Relaxed surfaces of AlTc2 (I4/mmm)

Miller indices refer to the conventional cell with roughly a = 3.0 Å, c = 9.5 Å. A slab's termination, or an adsorbate's site, needn't be the most stable one. Unless it was free, the lattice is the bulk crystal's, which may come from another functional.

A (001) slab (3 Al and 6 Tc atoms), relaxed in r2SCAN with the first 3 atoms held:
9
Lattice="2.9689 0 0 0 2.9689 0 0 0 27.0371" pbc="T T F"
Tc 1.484 1.484 11.954
Tc 0 0 13.476
Al 1.484 1.484 15.083
Tc 0 0 7.314
Tc 1.484 1.484 8.689
Al 0 0 10.371
Tc 0 0 16.681
Tc 1.484 1.484 18.267
Al 0 0 19.678

A (110) slab (7 Al and 14 Tc atoms), relaxed in r2SCAN:
21
Lattice="4.1986 0 0 -2.0993 4.7344 0 0 0 27.0359" pbc="T T F"
Al 0 0 7.062
Tc 2.099 1.698 7.299
Tc 0 3.036 7.299
Al 2.099 0 9.301
Tc 0 1.593 9.338
Tc 2.099 3.141 9.338
Al 0 0 11.449
Tc 2.099 1.603 11.409
Tc 0 3.132 11.409
Al 2.099 0 13.518
Tc 0 1.609 13.518
Tc 2.099 3.125 13.518
Al 0 0 15.587
Tc 2.099 1.603 15.627
Tc 0 3.132 15.627
Al 2.099 0 17.735
Tc 0 1.593 17.698
Tc 2.099 3.141 17.698
Tc 2.099 1.698 19.737
Tc 0 3.036 19.737
Al 0 0 19.974

A (103) slab (7 Al and 14 Tc atoms), relaxed in r2SCAN:
21
Lattice="2.9689 0 0 -1.4844 6.4998 0 0 0 27.4537" pbc="T T F"
Al 1.484 4.412 7.168
Tc 1.484 0.142 7.291
Tc 0 2.19 7.311
Tc 0 0.22 9.346
Al 1.485 2.436 9.404
Tc 0 4.624 9.446
Al 1.485 0.402 11.557
Tc 0 2.587 11.588
Tc 1.485 4.709 11.551
Tc 0 0.552 13.737
Tc 1.485 2.674 13.716
Al 0 4.863 13.727
Tc 1.484 0.639 15.866
Al 0 2.824 15.897
Tc 1.484 5.017 15.903
Al 0 0.79 18.05
Tc 0 5.102 18.008
Tc 1.484 3.006 18.107
Tc 1.484 1.037 20.143
Tc 0 3.084 20.163
Al 1.485 5.314 20.286

A (105) slab (20 Al and 40 Tc atoms), relaxed in r2SCAN:
60
Lattice="2.9689 0 0 0 17.6072 0 0 0 30.4061" pbc="T T F"
Al 0 0.133 7.309
Tc 1.484 2.161 7.815
Tc 0 10.896 7.851
Tc 1.484 12.818 8.339
Tc 0 4.107 8.35
Al 1.484 6.287 8.74
Al 0 15.016 8.708
Tc 0 8.416 9.4
Tc 1.484 17.172 9.366
Tc 0 1.663 9.831
Tc 1.484 10.443 9.822
Al 1.484 3.789 10.439
Al 0 12.598 10.44
Tc 0 5.912 10.994
Tc 1.484 14.724 10.954
Tc 1.484 7.964 11.418
Tc 0 16.787 11.444
Al 1.484 1.296 12.007
Al 0 10.106 12.013
Tc 0 3.408 12.579
Tc 1.484 12.222 12.583
Tc 0 14.291 13.034
Tc 1.484 5.474 13.066
Al 0 7.593 13.598
Al 1.484 16.404 13.598
Tc 0 0.91 14.161
Tc 1.484 9.705 14.155
Tc 1.484 2.976 14.66
Tc 0 11.773 14.656
Al 0 5.089 15.218
Al 1.484 13.899 15.188
Tc 0 16.012 15.746
Tc 1.484 7.215 15.75
Tc 1.484 0.471 16.245
Tc 0 9.283 16.251
Al 0 2.584 16.808
Al 1.484 11.395 16.808
Tc 0 13.514 17.34
Tc 1.484 4.698 17.372
Tc 0 6.766 17.823
Tc 1.484 15.58 17.827
Al 0 0.085 18.399
Al 1.484 8.882 18.393
Tc 1.484 2.201 18.962
Tc 0 11.024 18.988
Tc 1.484 13.076 19.412
Tc 0 4.264 19.452
Al 1.484 6.39 19.966
Al 0 15.199 19.967
Tc 0 8.545 20.584
Tc 1.484 17.325 20.575
Tc 0 1.816 21.04
Tc 1.484 10.572 21.006
Al 1.484 3.972 21.698
Al 0 12.701 21.666
Tc 0 6.17 22.067
Tc 1.484 14.881 22.056
Tc 1.484 8.092 22.556
Tc 0 16.827 22.591
Al 1.484 1.248 23.097

A (107) slab (10 Al and 20 Tc atoms), relaxed in r2SCAN:
30
Lattice="2.9689 0 0 -1.4844 11.4188 0 0 0 26.2881" pbc="T T F"
Tc 0 2.594 7.292
Al 0 9.409 7.715
Tc 1.484 4.429 8.044
Tc 1.484 11.366 8.478
Al 0 6.549 8.719
Tc 1.484 1.883 9.193
Tc 1.484 8.596 9.678
Al 0 3.931 10.095
Tc 0 10.604 10.431
Tc 1.484 5.954 10.909
Al 0 1.223 11.302
Tc 0 7.919 11.686
Tc 1.485 3.252 12.154
Al 1.484 9.933 12.521
Tc 0 5.231 12.914
Tc 1.484 0.531 13.374
Al 1.484 7.248 13.768
Tc 0 2.51 14.134
Tc 0 9.263 14.602
Al 1.484 4.54 14.986
Tc 1.484 11.228 15.38
Tc 0 6.577 15.857
Al 1.485 1.831 16.193
Tc 1.485 8.586 16.61
Tc 0 3.879 17.095
Al 0 10.632 17.569
Tc 1.485 5.815 17.81
Tc 0 1.333 18.244
Al 0 7.772 18.573
Tc 1.485 3.168 18.996
